Relaxed structures: P-6m2 WC(11-20) on Fm-3m Cu(111)

3 cells of WC(11-20) on 8 of Cu(111), with [1-100] along [10-1]; the film is strained by +2.9% and +0.3% in the plane and −0.9% along its normal. The learned potential PET-MAD placed the film on the substrate, for up to three pairs of terminations. DFT then relaxed up to 6 Å on each side of the interface, with the rest of the substrate held and the rest of the film rigid, and the same atoms of each slab alone.

The interface (24 C, 48 Cu and 24 W atoms), relaxed in r2SCAN+rVV10:
96
Lattice="5.0479 0 0 0 8.7432 0 0 0 35.84" pbc="T T F"
Cu 1.262 0.724 6.84
Cu 3.787 0.724 6.84
Cu 0.001 2.909 6.84
Cu 2.525 2.909 6.84
Cu 1.262 5.095 6.84
Cu 3.787 5.095 6.84
Cu 0.001 7.281 6.84
Cu 2.525 7.281 6.84
Cu 0 1.452 8.868
Cu 2.524 1.452 8.868
Cu 1.262 3.638 8.868
Cu 3.786 3.638 8.868
Cu 0 5.824 8.868
Cu 2.524 5.824 8.868
Cu 1.262 8.009 8.868
Cu 3.786 8.009 8.868
Cu 0.005 0.002 10.9
Cu 2.529 0.002 10.9
Cu 1.267 2.188 10.9
Cu 3.791 2.188 10.9
Cu 0.005 4.374 10.9
Cu 2.529 4.374 10.9
Cu 1.267 6.559 10.9
Cu 3.791 6.559 10.9
Cu 1.275 5.093 12.931
Cu 3.812 5.074 12.921
Cu 2.527 7.295 12.934
Cu 5.038 7.3 12.926
Cu 3.789 0.734 12.988
Cu 1.268 0.772 12.951
Cu 0.003 2.912 12.988
Cu 2.537 2.922 12.993
Cu 0.007 5.84 14.94
Cu 2.613 5.758 14.902
Cu 1.244 8.071 14.899
Cu 1.254 3.666 15.033
Cu 3.751 7.958 15.043
Cu 5.019 1.433 15.086
Cu 2.552 1.462 15.06
Cu 3.806 3.607 15.117
Cu 1.453 6.605 16.718
Cu 1.288 2.228 17.011
Cu 5.013 8.595 17.047
Cu 2.512 0.021 17.089
Cu 2.515 4.447 17.112
Cu 5.002 4.602 17.066
Cu 3.799 2.217 17.458
Cu 3.705 6.61 17.782
W 1.127 6.58 19.131
W 1.094 0.79 19.182
W 1.092 3.636 19.189
C 4.635 5.147 19.159
C 4.639 8.023 19.16
C 4.614 2.212 19.262
W 3.667 0.752 20.504
W 3.667 3.673 20.503
C 2.002 5.131 20.516
W 3.673 6.585 20.494
C 2.002 8.037 20.513
C 2.008 2.212 20.552
W 1.147 0.752 21.985
C 4.506 2.212 21.973
W 1.147 3.672 21.986
C 4.511 5.129 21.959
W 1.153 6.584 21.972
C 4.511 8.039 21.959
W 3.671 0.754 23.403
C 1.993 2.212 23.419
W 3.671 3.67 23.403
C 1.993 5.13 23.414
W 3.672 6.584 23.401
C 1.993 8.038 23.414
W 1.148 0.756 24.857
C 4.511 2.212 24.851
W 1.148 3.67 24.857
C 4.511 5.127 24.851
W 1.148 6.584 24.857
C 4.511 8.041 24.851
W 3.684 0.754 26.283
C 1.991 2.211 26.286
W 3.684 3.669 26.283
C 1.991 5.125 26.286
W 3.684 6.583 26.283
C 1.991 8.039 26.286
C 4.537 2.21 27.744
C 4.537 5.124 27.744
C 4.537 8.039 27.744
W 1.153 0.755 27.778
W 1.153 3.67 27.778
W 1.153 6.584 27.778
W 3.563 0.752 29.037
C 2.126 2.209 29.029
W 3.563 3.667 29.037
C 2.126 5.123 29.029
W 3.563 6.581 29.037
C 2.126 8.037 29.029

The strained slab of P-6m2 WC(11-20) alone (24 C and 24 W atoms), relaxed in r2SCAN+rVV10:
48
Lattice="5.0479 0 0 0 8.7432 0 0 0 23.04" pbc="T T F"
W 1.071 0.754 6.596
C 4.684 2.211 6.634
W 1.071 3.669 6.596
C 4.684 5.126 6.635
W 1.071 6.583 6.596
C 4.684 8.04 6.634
W 3.697 0.754 7.901
C 2.036 2.212 7.905
W 3.697 3.669 7.901
C 2.036 5.126 7.905
W 3.697 6.583 7.901
C 2.036 8.04 7.905
W 1.177 0.754 9.37
C 4.539 2.211 9.366
W 1.177 3.669 9.37
C 4.539 5.126 9.366
W 1.177 6.583 9.37
C 4.539 8.04 9.366
W 3.693 0.754 10.796
C 2.016 2.212 10.81
W 3.693 3.669 10.796
C 2.016 5.126 10.81
W 3.693 6.583 10.796
C 2.016 8.04 10.81
C 4.534 2.211 12.244
C 4.534 5.126 12.244
C 4.534 8.04 12.244
W 1.171 0.755 12.251
W 1.171 3.669 12.251
W 1.171 6.584 12.251
W 3.707 0.754 13.676
C 2.013 2.21 13.68
W 3.707 3.668 13.676
C 2.013 5.124 13.68
W 3.707 6.582 13.676
C 2.013 8.039 13.68
C 4.559 2.209 15.137
C 4.559 5.124 15.137
C 4.559 8.038 15.137
W 1.176 0.755 15.171
W 1.176 3.669 15.171
W 1.176 6.583 15.171
W 3.586 0.752 16.431
C 2.149 2.208 16.423
W 3.586 3.666 16.431
C 2.149 5.122 16.423
W 3.586 6.58 16.431
C 2.149 8.037 16.423
